Relaxed structures from a DFT study of TiI4 adsorbed on Al-terminated γ-TiAl(110)

They can include metastable forms and reference structures, such as a clean host or a free molecule. Learned potentials proposed many of the starting structures, and made any amorphous part.

A slab (Al48I4Ti37, net moment 0.4 μB), relaxed in rev-vdW-DF2 with the first 48 atoms held:
89
Lattice="12.1905 0 0 -4.0635 11.2331 0 0 0 27.5" pbc="T T F"
Al 0 1.404 6
Al 4.064 1.404 6
Al 8.127 1.404 6
Al 0 4.212 6
Al 4.064 4.212 6
Al 8.127 4.212 6
Al 0 7.021 6
Al 4.064 7.021 6
Al 8.127 7.021 6
Al 0 9.829 6
Al 4.064 9.829 6
Al 8.127 9.829 6
Ti 2.032 0 7.404
Ti 6.095 0 7.404
Ti 10.159 0 7.404
Ti 2.032 2.808 7.404
Ti 6.095 2.808 7.404
Ti 10.159 2.808 7.404
Ti -2.032 5.617 7.404
Ti 2.032 5.617 7.404
Ti 6.095 5.617 7.404
Ti -2.032 8.425 7.404
Ti 2.032 8.425 7.404
Ti 6.095 8.425 7.404
Al 0 1.404 8.808
Al 4.064 1.404 8.808
Al 8.127 1.404 8.808
Al 0 4.212 8.808
Al 4.064 4.212 8.808
Al 8.127 4.212 8.808
Al 0 7.021 8.808
Al 4.064 7.021 8.808
Al 8.127 7.021 8.808
Al 0 9.829 8.808
Al 4.064 9.829 8.808
Al 8.127 9.829 8.808
Ti 2.032 0 10.212
Ti 6.095 0 10.212
Ti 10.159 0 10.212
Ti 2.032 2.808 10.212
Ti 6.095 2.808 10.212
Ti 10.159 2.808 10.212
Ti -2.032 5.617 10.212
Ti 2.032 5.617 10.212
Ti 6.095 5.617 10.212
Ti -2.032 8.425 10.212
Ti 2.032 8.425 10.212
Ti 6.095 8.425 10.212
Al 0.001 1.413 11.626
Al 4.063 1.393 11.642
Al 8.128 1.403 11.634
Al 0 4.223 11.64
Al 4.062 4.207 11.635
Al 8.126 4.208 11.629
Al 4.066 7.019 11.628
Al 8.126 7.022 11.634
Al 4.068 9.83 11.636
Al 8.126 9.83 11.63
Al -0.003 7.028 11.652
Al -0.001 9.823 11.652
Ti 10.164 0.004 13.038
Ti 2.033 2.809 13.05
Ti 6.091 2.793 13.045
Ti 10.162 2.82 13.037
Ti 6.097 5.606 13.026
Ti 6.107 8.43 13.031
Ti 2.042 5.627 13.056
Ti 10.133 5.63 13.065
Ti -2.079 8.427 13.082
Ti 2.066 8.429 13.073
Ti -2.053 11.228 13.053
Ti 2.057 11.216 13.071
Al -0.014 1.426 14.351
Al 4.06 1.389 14.373
Al 8.142 1.406 14.366
Al -0.003 4.228 14.368
Al 4.074 4.208 14.368
Al 8.122 4.195 14.35
Al -0.007 7.032 14.379
Al 4.099 7.011 14.361
Al -0.006 9.823 14.383
Al 8.096 9.844 14.45
Al 8.083 7.016 14.457
Al 4.121 9.824 14.467
I -3.799 10.534 17.347
I 7.345 6.561 17.399
I 4.181 9.589 17.459
Ti 6.583 8.897 18.347
I 6.631 8.938 20.911

A slab (Al48I4Ti37, net moment 1.2 μB), relaxed in rev-vdW-DF2 with the first 48 atoms held:
89
Lattice="12.1905 0 0 -4.0635 11.2331 0 0 0 27.5" pbc="T T F"
Al 0 1.404 6
Al 4.064 1.404 6
Al 8.127 1.404 6
Al 0 4.212 6
Al 4.064 4.212 6
Al 8.127 4.212 6
Al 0 7.021 6
Al 4.064 7.021 6
Al 8.127 7.021 6
Al 0 9.829 6
Al 4.064 9.829 6
Al 8.127 9.829 6
Ti 2.032 0 7.404
Ti 6.095 0 7.404
Ti 10.159 0 7.404
Ti 2.032 2.808 7.404
Ti 6.095 2.808 7.404
Ti 10.159 2.808 7.404
Ti -2.032 5.617 7.404
Ti 2.032 5.617 7.404
Ti 6.095 5.617 7.404
Ti -2.032 8.425 7.404
Ti 2.032 8.425 7.404
Ti 6.095 8.425 7.404
Al 0 1.404 8.808
Al 4.064 1.404 8.808
Al 8.127 1.404 8.808
Al 0 4.212 8.808
Al 4.064 4.212 8.808
Al 8.127 4.212 8.808
Al 0 7.021 8.808
Al 4.064 7.021 8.808
Al 8.127 7.021 8.808
Al 0 9.829 8.808
Al 4.064 9.829 8.808
Al 8.127 9.829 8.808
Ti 2.032 0 10.212
Ti 6.095 0 10.212
Ti 10.159 0 10.212
Ti 2.032 2.808 10.212
Ti 6.095 2.808 10.212
Ti 10.159 2.808 10.212
Ti -2.032 5.617 10.212
Ti 2.032 5.617 10.212
Ti 6.095 5.617 10.212
Ti -2.032 8.425 10.212
Ti 2.032 8.425 10.212
Ti 6.095 8.425 10.212
Al 0.001 1.403 11.636
Al 4.069 1.402 11.628
Al 8.121 1.403 11.633
Al 0.001 4.205 11.629
Al 4.064 4.218 11.627
Al 8.127 4.214 11.636
Al 0.004 7.023 11.629
Al 4.059 7.026 11.633
Al 8.129 7.02 11.636
Al 0.012 9.829 11.643
Al 4.06 9.829 11.64
Al 8.124 9.829 11.635
Ti 2.034 0.002 13.036
Ti 2.053 2.805 13.045
Ti 6.083 2.809 13.036
Ti 10.153 2.801 13.048
Ti 2.017 5.624 13.03
Ti 6.096 5.624 13.046
Ti -2.032 8.42 13.038
Ti 10.155 0.001 13.057
Ti -2.016 5.613 13.052
Ti 2.04 8.437 13.082
Ti 6.095 8.426 13.055
Ti 2.04 11.222 13.082
Al 0.008 4.191 14.349
Al 4.057 4.233 14.349
Al 0.017 1.399 14.371
Al 8.106 1.421 14.364
Al 8.124 4.213 14.365
Al 4.046 7.01 14.36
Al 8.143 7.021 14.376
Al -0.039 9.829 14.398
Al 8.126 9.83 14.378
Al 4.054 1.422 14.472
Al -0.012 7.003 14.472
Al 4.067 9.829 14.505
Ti 1.455 9.83 17.035
I 4.309 1.093 17.166
I 0.26 7.327 17.165
I 4.183 9.843 17.251
I 1.263 9.829 19.691

A slab (Al48I4Ti37, net moment 0.4 μB), relaxed in rev-vdW-DF2 with the first 48 atoms held:
89
Lattice="12.1905 0 0 -4.0635 11.2331 0 0 0 27.5" pbc="T T F"
Al 0 1.404 6
Al 4.064 1.404 6
Al 8.127 1.404 6
Al 0 4.212 6
Al 4.064 4.212 6
Al 8.127 4.212 6
Al 0 7.021 6
Al 4.064 7.021 6
Al 8.127 7.021 6
Al 0 9.829 6
Al 4.064 9.829 6
Al 8.127 9.829 6
Ti 2.032 0 7.404
Ti 6.095 0 7.404
Ti 10.159 0 7.404
Ti 2.032 2.808 7.404
Ti 6.095 2.808 7.404
Ti 10.159 2.808 7.404
Ti -2.032 5.617 7.404
Ti 2.032 5.617 7.404
Ti 6.095 5.617 7.404
Ti -2.032 8.425 7.404
Ti 2.032 8.425 7.404
Ti 6.095 8.425 7.404
Al 0 1.404 8.808
Al 4.064 1.404 8.808
Al 8.127 1.404 8.808
Al 0 4.212 8.808
Al 4.064 4.212 8.808
Al 8.127 4.212 8.808
Al 0 7.021 8.808
Al 4.064 7.021 8.808
Al 8.127 7.021 8.808
Al 0 9.829 8.808
Al 4.064 9.829 8.808
Al 8.127 9.829 8.808
Ti 2.032 0 10.212
Ti 6.095 0 10.212
Ti 10.159 0 10.212
Ti 2.032 2.808 10.212
Ti 6.095 2.808 10.212
Ti 10.159 2.808 10.212
Ti -2.032 5.617 10.212
Ti 2.032 5.617 10.212
Ti 6.095 5.617 10.212
Ti -2.032 8.425 10.212
Ti 2.032 8.425 10.212
Ti 6.095 8.425 10.212
Al 0 1.415 11.64
Al 4.062 1.399 11.635
Al 8.126 1.4 11.629
Al 4.066 4.21 11.628
Al 8.126 4.213 11.634
Al 4.068 7.022 11.635
Al 8.126 7.021 11.63
Al 0 9.818 11.642
Al 4.064 9.828 11.634
Al 8.128 9.838 11.626
Al -0.003 4.221 11.652
Al -0.001 7.015 11.652
Ti 2.033 0.001 13.05
Ti 10.162 0.013 13.037
Ti 6.096 2.797 13.025
Ti 6.107 5.621 13.03
Ti 6.1 8.43 13.037
Ti 2.027 11.217 13.045
Ti 2.042 2.819 13.056
Ti 10.134 2.822 13.065
Ti 2.068 5.621 13.073
Ti 10.11 5.618 13.082
Ti -2.053 8.419 13.053
Ti 2.058 8.408 13.072
Al 8.122 1.387 14.35
Al -0.002 1.42 14.368
Al 4.074 1.399 14.368
Al -0.006 4.225 14.379
Al 4.099 4.202 14.361
Al -0.006 7.015 14.383
Al 8.095 7.034 14.45
Al -0.004 9.812 14.373
Al 4.079 9.831 14.366
Al 8.113 9.851 14.351
Al 8.083 4.207 14.453
Al 4.123 7.016 14.467
I 8.394 7.714 17.341
I 7.325 3.75 17.401
I 4.182 6.791 17.459
Ti 6.579 6.088 18.351
I 6.628 6.154 20.913

A slab (Al48I4Ti37, net moment 0.4 μB), relaxed in rev-vdW-DF2 with the first 48 atoms held:
89
Lattice="12.1905 0 0 -4.0635 11.2331 0 0 0 27.5" pbc="T T F"
Al 0 1.404 6
Al 4.064 1.404 6
Al 8.127 1.404 6
Al 0 4.212 6
Al 4.064 4.212 6
Al 8.127 4.212 6
Al 0 7.021 6
Al 4.064 7.021 6
Al 8.127 7.021 6
Al 0 9.829 6
Al 4.064 9.829 6
Al 8.127 9.829 6
Ti 2.032 0 7.404
Ti 6.095 0 7.404
Ti 10.159 0 7.404
Ti 2.032 2.808 7.404
Ti 6.095 2.808 7.404
Ti 10.159 2.808 7.404
Ti -2.032 5.617 7.404
Ti 2.032 5.617 7.404
Ti 6.095 5.617 7.404
Ti -2.032 8.425 7.404
Ti 2.032 8.425 7.404
Ti 6.095 8.425 7.404
Al 0 1.404 8.808
Al 4.064 1.404 8.808
Al 8.127 1.404 8.808
Al 0 4.212 8.808
Al 4.064 4.212 8.808
Al 8.127 4.212 8.808
Al 0 7.021 8.808
Al 4.064 7.021 8.808
Al 8.127 7.021 8.808
Al 0 9.829 8.808
Al 4.064 9.829 8.808
Al 8.127 9.829 8.808
Ti 2.032 0 10.212
Ti 6.095 0 10.212
Ti 10.159 0 10.212
Ti 2.032 2.808 10.212
Ti 6.095 2.808 10.212
Ti 10.159 2.808 10.212
Ti -2.032 5.617 10.212
Ti 2.032 5.617 10.212
Ti 6.095 5.617 10.212
Ti -2.032 8.425 10.212
Ti 2.032 8.425 10.212
Ti 6.095 8.425 10.212
Al 0.001 1.407 11.634
Al 4.059 1.392 11.642
Al 8.13 1.41 11.625
Al 0.005 4.223 11.641
Al 4.059 4.203 11.63
Al 8.128 4.213 11.634
Al 4.064 7.021 11.634
Al 8.124 7.019 11.628
Al 4.066 9.829 11.629
Al 8.123 9.83 11.635
Al 0.005 7.029 11.652
Al 0 9.823 11.653
Ti 10.159 0.005 13.038
Ti 6.095 2.796 13.043
Ti 10.167 2.824 13.039
Ti 6.085 5.607 13.024
Ti 6.083 8.429 13.031
Ti 2.025 2.803 13.05
Ti -2.038 5.632 13.056
Ti 2.06 5.625 13.067
Ti -2.068 8.429 13.073
Ti 2.082 8.426 13.083
Ti -2.062 11.218 13.072
Ti 2.054 11.224 13.052
Al 8.146 1.424 14.349
Al -0.016 1.411 14.371
Al 4.065 1.384 14.37
Al 0.005 4.227 14.37
Al 4.065 4.188 14.353
Al 8.116 4.215 14.363
Al 0.01 7.034 14.379
Al 8.088 7.01 14.36
Al 0.005 9.823 14.382
Al 4.097 9.844 14.449
Al 4.106 7.016 14.458
Al 8.069 9.823 14.467
I 3.791 10.53 17.347
I 4.837 6.559 17.4
I 8.008 9.586 17.461
Ti 5.604 8.896 18.346
I 5.553 8.936 20.91

A slab (Al48I4Ti37, net moment 0.4 μB), relaxed in rev-vdW-DF2 with the first 48 atoms held:
89
Lattice="12.1905 0 0 -4.0635 11.2331 0 0 0 27.5" pbc="T T F"
Al 0 1.404 6
Al 4.064 1.404 6
Al 8.127 1.404 6
Al 0 4.212 6
Al 4.064 4.212 6
Al 8.127 4.212 6
Al 0 7.021 6
Al 4.064 7.021 6
Al 8.127 7.021 6
Al 0 9.829 6
Al 4.064 9.829 6
Al 8.127 9.829 6
Ti 2.032 0 7.404
Ti 6.095 0 7.404
Ti 10.159 0 7.404
Ti 2.032 2.808 7.404
Ti 6.095 2.808 7.404
Ti 10.159 2.808 7.404
Ti -2.032 5.617 7.404
Ti 2.032 5.617 7.404
Ti 6.095 5.617 7.404
Ti -2.032 8.425 7.404
Ti 2.032 8.425 7.404
Ti 6.095 8.425 7.404
Al 0 1.404 8.808
Al 4.064 1.404 8.808
Al 8.127 1.404 8.808
Al 0 4.212 8.808
Al 4.064 4.212 8.808
Al 8.127 4.212 8.808
Al 0 7.021 8.808
Al 4.064 7.021 8.808
Al 8.127 7.021 8.808
Al 0 9.829 8.808
Al 4.064 9.829 8.808
Al 8.127 9.829 8.808
Ti 2.032 0 10.212
Ti 6.095 0 10.212
Ti 10.159 0 10.212
Ti 2.032 2.808 10.212
Ti 6.095 2.808 10.212
Ti 10.159 2.808 10.212
Ti -2.032 5.617 10.212
Ti 2.032 5.617 10.212
Ti 6.095 5.617 10.212
Ti -2.032 8.425 10.212
Ti 2.032 8.425 10.212
Ti 6.095 8.425 10.212
Al -0.004 1.403 11.635
Al 8.128 1.403 11.63
Al -0.002 4.215 11.628
Al 8.129 4.212 11.634
Al 0.002 7.026 11.635
Al 4.064 7.009 11.641
Al 8.128 7.025 11.629
Al 0 9.84 11.642
Al 4.062 9.819 11.626
Al 8.126 9.83 11.634
Al 4.064 1.41 11.652
Al 4.067 4.204 11.652
Ti 10.147 2.804 13.03
Ti -2.033 5.628 13.025
Ti -2.026 8.441 13.045
Ti 2.03 8.424 13.05
Ti 6.091 8.412 13.037
Ti 6.09 11.228 13.037
Ti 2.007 0.018 13.072
Ti 6.116 0.005 13.053
Ti 1.996 2.804 13.073
Ti 6.144 2.807 13.083
Ti 2.021 5.606 13.056
Ti 6.121 5.603 13.065
Al 8.132 7.039 14.35
Al 4.07 1.41 14.383
Al 8.159 1.389 14.449
Al -0.036 4.222 14.361
Al 4.07 4.2 14.379
Al -0.011 7.025 14.368
Al 4.066 7.005 14.368
Al 0.004 9.845 14.373
Al 4.077 9.807 14.351
Al 8.112 9.827 14.365
Al -0.059 1.409 14.468
Al 8.172 4.217 14.457
I 7.861 0.7 17.342
I 8.911 4.668 17.394
I -0.117 1.639 17.46
Ti 9.671 2.332 18.347
I 9.615 2.299 20.91

A slab (Al48I4Ti37, net moment 0.1 μB), relaxed in rev-vdW-DF2 with the first 48 atoms held:
89
Lattice="12.1905 0 0 -4.0635 11.2331 0 0 0 27.5" pbc="T T F"
Al 0 1.404 6
Al 4.064 1.404 6
Al 8.127 1.404 6
Al 0 4.212 6
Al 4.064 4.212 6
Al 8.127 4.212 6
Al 0 7.021 6
Al 4.064 7.021 6
Al 8.127 7.021 6
Al 0 9.829 6
Al 4.064 9.829 6
Al 8.127 9.829 6
Ti 2.032 0 7.404
Ti 6.095 0 7.404
Ti 10.159 0 7.404
Ti 2.032 2.808 7.404
Ti 6.095 2.808 7.404
Ti 10.159 2.808 7.404
Ti -2.032 5.617 7.404
Ti 2.032 5.617 7.404
Ti 6.095 5.617 7.404
Ti -2.032 8.425 7.404
Ti 2.032 8.425 7.404
Ti 6.095 8.425 7.404
Al 0 1.404 8.808
Al 4.064 1.404 8.808
Al 8.127 1.404 8.808
Al 0 4.212 8.808
Al 4.064 4.212 8.808
Al 8.127 4.212 8.808
Al 0 7.021 8.808
Al 4.064 7.021 8.808
Al 8.127 7.021 8.808
Al 0 9.829 8.808
Al 4.064 9.829 8.808
Al 8.127 9.829 8.808
Ti 2.032 0 10.212
Ti 6.095 0 10.212
Ti 10.159 0 10.212
Ti 2.032 2.808 10.212
Ti 6.095 2.808 10.212
Ti 10.159 2.808 10.212
Ti -2.032 5.617 10.212
Ti 2.032 5.617 10.212
Ti 6.095 5.617 10.212
Ti -2.032 8.425 10.212
Ti 2.032 8.425 10.212
Ti 6.095 8.425 10.212
Al 0.008 1.387 11.644
Al 4.055 1.387 11.644
Al 8.128 1.42 11.615
Al 0.003 4.211 11.624
Al 4.057 4.208 11.624
Al 8.13 4.22 11.631
Al -0.003 7.022 11.623
Al 4.06 7.012 11.63
Al 8.133 7.024 11.624
Al -0.008 9.846 11.644
Al 4.063 9.813 11.615
Al 8.135 9.845 11.643
Ti 6.169 0.001 13.018
Ti 10.087 -0.001 13.017
Ti 6.095 2.808 13.035
Ti 10.161 2.809 13.033
Ti -2.024 5.634 13.043
Ti 2.024 5.599 13.043
Ti 6.095 5.616 13.04
Ti 2.031 8.425 13.033
Ti 6.095 8.423 13.034
Ti 2.03 2.774 13.067
Ti -2.031 8.459 13.066
Ti 2.029 -0.001 13.235
Al -0.008 4.219 14.349
Al 4.068 4.22 14.345
Al 0.008 7.015 14.348
Al 8.122 7.012 14.345
Al 8.131 1.418 14.379
Al 8.132 4.211 14.356
Al 4.059 7.022 14.356
Al 4.062 9.815 14.379
Al -0.099 1.394 14.467
Al 4.158 1.396 14.468
Al 0.098 9.839 14.463
Al 8.03 9.835 14.467
Ti -2.033 11.228 16.043
I 0.15 1.882 17.14
I 3.923 1.861 17.146
I -0.154 9.337 17.134
I 8.264 9.359 17.143
